Relaxed structures: P42/nmc HfO2(100) on Fd-3m Gd2Sn2O7(110)

4 cells of HfO2(100) on 1 of Gd2Sn2O7(110), with [010] along [1-10]; the film is strained by +3.5% and +1.2% in the plane and −1.9% along its normal. The learned potential PET-MAD placed the film on the substrate, for up to three pairs of terminations. DFT then relaxed up to 6 Å on each side of the interface, with the rest of the substrate held and the rest of the film rigid, and the same atoms of each slab alone.

The interface (20 Gd, 44 Hf, 158 O and 20 Sn atoms), relaxed in r2SCAN+rVV10:
242
Lattice="7.375 0 0 0 10.4299 0 0 0 51.2" pbc="T T F"
O 1.717 2.606 6.628
O 5.655 2.608 6.629
Sn 7.374 3.713 6.887
Gd 3.686 3.908 6.935
O 1.496 5.179 7.051
O 5.879 5.178 7.051
O 3.687 5.889 8.285
Sn 1.758 6.423 8.621
Sn 5.617 6.423 8.621
O 0 7.39 8.588
O 3.686 10.334 8.575
O 7.374 0.163 8.743
Gd 1.851 1.314 8.656
Gd 5.525 1.315 8.655
O 3.686 2.787 8.703
O -0.001 2.985 8.731
O 2.146 7.835 10.039
O 5.227 7.836 10.039
O 1.62 5.188 10.212
O 5.757 5.188 10.212
Sn 3.687 9.184 10.314
Gd 0 9.181 10.357
Sn 0.001 3.899 10.499
Gd 3.689 3.805 10.605
O 1.586 2.621 10.774
O 5.789 2.622 10.776
O 2.111 10.4 10.774
O 5.262 10.401 10.775
O 0 0.397 12.294
Sn 1.844 1.304 12.294
Sn 5.531 1.304 12.294
O 3.688 2.21 12.294
O 0 4.818 12.294
O 3.688 5.215 12.294
Gd 1.844 6.519 12.294
Gd 5.531 6.519 12.294
O 0 7.822 12.294
O 3.688 8.22 12.294
O 2.125 0 13.857
O 5.25 0 13.857
O 1.563 2.608 13.857
O 5.812 2.608 13.857
Sn 0 3.911 14.138
Gd 3.688 3.911 14.138
Gd 0 9.126 14.138
Sn 3.688 9.126 14.138
O 1.563 5.215 14.419
O 5.812 5.215 14.419
O 2.125 7.822 14.419
O 5.25 7.822 14.419
O 0 0 15.981
Gd 1.844 1.304 15.981
Gd 5.531 1.304 15.981
O 3.688 2.608 15.981
O 0 3.005 15.981
O 3.688 5.612 15.981
Sn 1.844 6.519 15.981
Sn 5.531 6.519 15.981
O 0 7.425 15.981
O 3.688 10.033 15.981
O 1.563 5.215 17.544
O 5.812 5.215 17.544
O 2.125 7.822 17.544
O 5.25 7.822 17.544
Sn 0 3.911 17.825
Gd 3.688 3.911 17.825
Gd 0 9.126 17.825
Sn 3.688 9.126 17.825
O 2.125 0 18.106
O 5.25 0 18.106
O 1.563 2.608 18.106
O 5.812 2.608 18.106
O 0.001 0.423 19.608
Sn 1.833 1.288 19.648
O 3.688 5.254 19.611
Gd 5.528 6.55 19.634
Gd 1.847 6.55 19.632
Sn 5.543 1.288 19.652
O 3.688 2.203 19.676
O 7.371 4.819 19.655
O 7.374 7.835 19.703
O 3.688 8.215 19.73
O 2.107 10.368 21.145
O 5.271 10.365 21.15
O 1.53 2.594 21.219
O 5.845 2.593 21.224
Gd 3.691 3.921 21.442
Sn 0 3.92 21.493
Sn 3.689 9.163 21.626
O 1.578 5.21 21.717
O 5.802 5.21 21.73
Gd 7.366 9.096 21.675
O 2.131 7.873 21.989
O 5.231 7.865 22.001
O 0.004 0.189 23.223
Gd 1.914 1.271 23.162
Gd 5.468 1.277 23.189
O 3.689 5.598 23.227
O 3.685 2.728 23.25
Sn 1.813 6.4 23.318
Sn 5.558 6.391 23.34
O 3.689 10.287 23.341
O 7.368 3.323 23.448
O 7.366 7.243 23.362
O 1.819 5.585 25.127
Gd 3.679 3.91 25.164
O 5.477 5.596 25.198
O 1.769 2.309 25.274
O 5.604 2.316 25.296
Sn 7.364 3.311 25.435
O 0.173 4.589 26.913
O 3.499 7.518 26.915
O 3.563 10.363 26.888
O 3.73 2.443 27.035
O 6.722 9.955 26.966
Hf 1.702 6.329 27.138
Hf 5.264 6.465 27.137
O 7.21 7.221 27.113
Hf 5.478 1.098 27.188
Hf 2.043 1.348 27.152
O 0.016 2.045 27.196
O 3.558 5.013 27.154
Hf 3.499 9.038 28.483
O 1.611 0.008 28.624
Hf 7.213 8.88 28.569
Hf 3.767 3.734 28.739
O 5.526 5.235 28.718
O 1.724 7.87 28.708
O 5.302 7.909 28.734
O 5.523 2.646 28.8
O 1.916 2.663 28.79
Hf 0.037 3.646 28.812
O 1.601 5.244 28.84
O 5.137 0.068 28.901
Hf 1.831 0.956 30.512
O 7.359 2.057 30.471
O 3.625 4.633 30.516
O 7.236 7.26 30.53
O 3.276 9.729 30.46
O 7.195 9.869 30.465
Hf 5.548 1.091 30.575
O 3.628 1.953 30.582
O 7.193 4.65 30.557
Hf 1.712 6.338 30.575
Hf 5.411 6.282 30.558
O 3.567 7.161 30.639
O 1.714 2.615 32.264
O 5.401 2.615 32.264
Hf 3.559 3.589 32.264
Hf 7.246 3.589 32.264
O 1.713 5.206 32.264
O 5.401 5.206 32.264
O 1.714 7.83 32.264
O 5.401 7.83 32.264
Hf 3.559 8.804 32.264
Hf 7.246 8.804 32.264
O 1.713 10.421 32.264
O 5.401 10.421 32.264
Hf 1.712 1.031 34.013
Hf 5.399 1.031 34.013
O 3.557 2.004 34.013
O 7.244 2.004 34.013
O 3.557 4.628 34.013
O 7.244 4.628 34.013
Hf 1.712 6.246 34.013
Hf 5.399 6.246 34.013
O 3.557 7.219 34.013
O 7.244 7.219 34.013
O 3.557 9.843 34.013
O 7.244 9.843 34.013
O 1.714 2.615 35.761
O 5.401 2.615 35.761
Hf 3.559 3.589 35.762
Hf 7.246 3.589 35.762
O 1.713 5.206 35.761
O 5.401 5.206 35.761
O 1.714 7.83 35.761
O 5.401 7.83 35.761
Hf 3.559 8.804 35.762
Hf 7.246 8.804 35.762
O 1.713 10.421 35.761
O 5.401 10.421 35.761
Hf 1.712 1.031 37.511
Hf 5.399 1.031 37.511
O 3.557 2.004 37.51
O 7.244 2.004 37.51
O 3.557 4.628 37.51
O 7.244 4.628 37.51
Hf 1.712 6.246 37.511
Hf 5.399 6.246 37.511
O 3.557 7.219 37.51
O 7.244 7.219 37.51
O 3.557 9.843 37.51
O 7.244 9.843 37.51
O 1.714 2.615 39.258
O 5.401 2.615 39.258
Hf 3.559 3.589 39.259
Hf 7.246 3.589 39.259
O 1.713 5.206 39.258
O 5.401 5.206 39.258
O 1.714 7.83 39.258
O 5.401 7.83 39.258
Hf 3.559 8.804 39.259
Hf 7.246 8.804 39.259
O 1.713 10.421 39.258
O 5.401 10.421 39.258
Hf 1.697 1.093 40.901
Hf 5.385 1.093 40.901
O 3.548 1.969 40.873
O 7.236 1.969 40.873
Hf 1.697 6.308 40.901
Hf 5.385 6.308 40.901
O 3.548 7.184 40.873
O 7.236 7.184 40.873
O 3.576 4.605 41.057
O 7.264 4.605 41.057
O 3.576 9.82 41.057
O 7.264 9.82 41.057
O 1.726 0.205 42.786
O 5.413 0.205 42.786
O 1.714 2.874 42.815
O 5.402 2.874 42.815
O 1.726 5.42 42.786
O 5.413 5.42 42.786
O 1.714 8.089 42.815
O 5.402 8.089 42.815
Hf 3.563 4.049 43.075
Hf 7.25 4.049 43.075
Hf 3.563 9.264 43.075
Hf 7.25 9.264 43.075
Hf 1.713 1.502 44.298
Hf 5.401 1.502 44.298
Hf 1.713 6.717 44.298
Hf 5.401 6.717 44.298
O 3.571 0.188 44.571
O 7.258 0.188 44.571
O 3.558 2.608 44.612
O 7.246 2.608 44.612
O 3.571 5.402 44.571
O 7.258 5.402 44.571
O 3.558 7.823 44.612
O 7.246 7.823 44.612

The strained slab of P42/nmc HfO2(100) alone (44 Hf and 88 O atoms), relaxed in r2SCAN+rVV10:
132
Lattice="7.375 0 0 0 10.4299 0 0 0 32" pbc="T T F"
O 3.515 0.068 7.145
O 3.595 5.283 7.145
O 3.692 2.533 7.176
O 3.419 7.747 7.176
O 7.37 2.093 7.313
O 0.471 4.798 7.291
O 7.116 7.308 7.313
O 6.639 10.012 7.292
Hf 5.402 1.179 7.541
Hf 1.951 1.485 7.475
Hf 1.708 6.393 7.541
Hf 5.16 6.7 7.475
Hf 3.726 3.968 8.724
Hf 3.385 9.183 8.724
O 1.623 0.112 8.885
Hf 7.363 3.71 8.863
O 5.487 5.327 8.885
Hf 7.123 8.925 8.863
O 5.493 2.718 8.992
O 1.913 2.76 9.04
O 1.618 7.933 8.993
O 5.198 7.975 9.04
O 5.062 0.141 9.187
O 2.048 5.355 9.186
O 3.892 4.457 10.724
O 7.307 4.671 10.722
O 3.217 9.672 10.725
O 7.177 9.886 10.722
Hf 1.795 1.005 10.832
O 7.328 2.067 10.783
Hf 5.315 6.22 10.832
O 7.157 7.282 10.783
Hf 5.522 1.141 10.887
Hf 1.588 6.356 10.887
O 3.594 1.855 10.99
O 3.515 7.07 10.99
O 1.711 2.607 12.527
O 5.398 2.607 12.527
Hf 3.556 3.581 12.528
Hf 7.244 3.581 12.528
O 1.711 5.198 12.527
O 5.398 5.198 12.527
O 1.711 7.822 12.527
O 5.398 7.822 12.527
Hf 3.556 8.796 12.528
Hf 7.244 8.796 12.528
O 1.711 10.413 12.527
O 5.398 10.413 12.527
Hf 1.709 1.023 14.277
Hf 5.396 1.023 14.277
O 3.554 1.996 14.276
O 7.241 1.996 14.276
O 3.554 4.621 14.277
O 7.242 4.621 14.277
Hf 1.709 6.238 14.277
Hf 5.396 6.238 14.277
O 3.554 7.211 14.276
O 7.241 7.211 14.276
O 3.554 9.835 14.277
O 7.242 9.835 14.277
O 1.711 2.607 16.025
O 5.398 2.607 16.025
Hf 3.556 3.581 16.025
Hf 7.244 3.581 16.025
O 1.711 5.198 16.025
O 5.398 5.198 16.025
O 1.711 7.822 16.025
O 5.398 7.822 16.025
Hf 3.556 8.796 16.025
Hf 7.244 8.796 16.025
O 1.711 10.413 16.025
O 5.398 10.413 16.025
Hf 1.709 1.023 17.775
Hf 5.396 1.023 17.775
O 3.554 1.996 17.774
O 7.241 1.996 17.774
O 3.554 4.621 17.774
O 7.242 4.621 17.774
Hf 1.709 6.238 17.775
Hf 5.396 6.238 17.775
O 3.554 7.211 17.774
O 7.241 7.211 17.774
O 3.554 9.835 17.774
O 7.242 9.835 17.774
O 1.711 2.607 19.522
O 5.398 2.607 19.522
Hf 3.556 3.581 19.523
Hf 7.244 3.581 19.523
O 1.711 5.198 19.522
O 5.398 5.198 19.522
O 1.711 7.822 19.522
O 5.398 7.822 19.522
Hf 3.556 8.796 19.523
Hf 7.244 8.796 19.523
O 1.711 10.413 19.522
O 5.398 10.413 19.522
O 3.546 1.961 21.137
O 7.233 1.961 21.137
O 3.546 7.176 21.137
O 7.233 7.176 21.137
Hf 1.694 1.085 21.165
Hf 5.382 1.085 21.165
Hf 1.694 6.3 21.165
Hf 5.382 6.3 21.165
O 3.574 4.597 21.321
O 7.261 4.597 21.321
O 3.574 9.812 21.321
O 7.261 9.812 21.321
O 1.723 0.197 23.05
O 5.41 0.197 23.05
O 1.723 5.412 23.05
O 5.41 5.412 23.05
O 1.712 2.866 23.078
O 5.399 2.866 23.078
O 1.712 8.081 23.078
O 5.399 8.081 23.078
Hf 3.56 4.042 23.339
Hf 7.247 4.042 23.339
Hf 3.56 9.257 23.339
Hf 7.247 9.257 23.339
Hf 1.71 1.494 24.562
Hf 5.398 1.494 24.562
Hf 1.71 6.709 24.562
Hf 5.398 6.709 24.562
O 3.568 0.18 24.835
O 7.255 0.18 24.835
O 3.568 5.395 24.835
O 7.255 5.395 24.835
O 3.556 2.601 24.875
O 7.243 2.601 24.875
O 3.556 7.816 24.875
O 7.243 7.816 24.875
